Relaxed structures from a DFT study of the recoil ejection of O from the surface of bare monoclinic ZrO2(-111)

They can include metastable forms, forms that only their symmetry keeps from distorting, and reference structures, such as a clean host or a free molecule. Many lattices were held, and may come from another functional. Learned potentials proposed many of the starting structures, and made any amorphous part.

A slab (72 O and 36 Zr atoms), relaxed in r2SCAN with the first 36 atoms held:
108
Lattice="11.9703 0 0 -4.9808 11.1149 0 0 0 22.8" pbc="T T F"
O 8.003 3.232 2
O 2.352 6.937 2
O -3.298 10.642 2
O 10.682 0.442 2.446
O 5.031 4.147 2.446
O -0.619 7.852 2.446
O 4.436 0.532 2.537
O -1.214 4.237 2.537
O 5.106 7.942 2.537
O 8.232 0.659 2.926
Zr 9.528 2.347 2.899
O 2.582 4.364 2.926
Zr 3.877 6.052 2.899
O -3.069 8.069 2.926
Zr -1.773 9.757 2.899
O 1.8 2.027 3.142
O 8.12 5.732 3.142
O 2.47 9.437 3.142
Zr 3.832 2.599 3.155
Zr -1.819 6.304 3.155
Zr 4.501 10.009 3.155
Zr 6.307 0.128 3.431
Zr 0.589 0.353 3.428
Zr 0.657 3.833 3.431
Zr 6.909 4.058 3.428
Zr 6.977 7.538 3.431
Zr 1.258 7.762 3.428
O 5.876 2.143 3.948
O 0.226 5.848 3.948
O 6.546 9.553 3.948
O -0.562 2.257 4.149
O 5.758 5.962 4.149
O 0.108 9.667 4.149
O 8.593 3.098 4.498
O 2.943 6.803 4.498
O -2.708 10.508 4.498
O 3.775 2.959 5.147
O -1.875 6.665 5.147
O 4.445 10.37 5.147
O 6.696 0.216 5.519
O 1.046 3.921 5.519
O 7.365 7.626 5.519
O 0.245 0.305 5.739
O 6.565 4.01 5.739
O 0.914 7.715 5.738
Zr 5.542 2.072 6.056
Zr -0.109 5.777 6.056
Zr 6.211 9.482 6.056
O 4.25 0.471 6.196
O -1.4 4.176 6.195
O 4.919 7.881 6.196
Zr -0.278 2.293 6.3
Zr 6.042 5.998 6.3
Zr 0.392 9.703 6.3
Zr 8.618 3.609 6.526
Zr 2.968 7.314 6.526
Zr -2.683 11.019 6.526
O 9.74 1.724 6.622
O 4.09 5.429 6.622
O -1.561 9.134 6.622
Zr 8.449 0.124 6.773
Zr 2.799 3.829 6.773
Zr -2.851 7.534 6.773
O 1.774 1.891 7.09
O 8.094 5.596 7.09
O 2.443 9.301 7.09
O 7.296 1.981 7.312
O 1.645 5.686 7.312
O -4.005 9.391 7.312
O 4.569 2.941 7.686
O -1.082 6.645 7.686
O 5.238 10.35 7.686
O -0.258 2.804 8.331
O 6.062 6.508 8.331
O 0.411 10.213 8.331
O 8.902 3.643 8.678
O 3.251 7.348 8.678
O -2.399 11.054 8.678
O 8.116 0.052 8.879
O 2.466 3.757 8.879
O -3.184 7.462 8.879
Zr 1.431 1.842 9.405
Zr 7.685 2.067 9.399
Zr 7.751 5.547 9.405
Zr 2.035 5.772 9.399
Zr 2.101 9.252 9.405
Zr -3.615 9.477 9.399
O 0.22 0.168 9.693
Zr 4.51 3.298 9.677
O 6.54 3.873 9.693
Zr -1.14 7.003 9.677
O 0.89 7.577 9.693
Zr 5.18 10.708 9.677
O 5.76 1.538 9.92
Zr -1.189 3.552 9.937
O 0.11 5.243 9.921
Zr 5.131 7.257 9.936
O 6.43 8.948 9.92
Zr -0.519 10.962 9.937
O 9.55 1.664 10.303
O 3.9 5.368 10.303
O -1.751 9.074 10.303
O 3.308 1.752 10.39
O -2.342 5.457 10.39
O 3.977 9.162 10.39
O 0.337 2.665 10.835
O 6.656 6.37 10.835
O 1.007 10.075 10.835
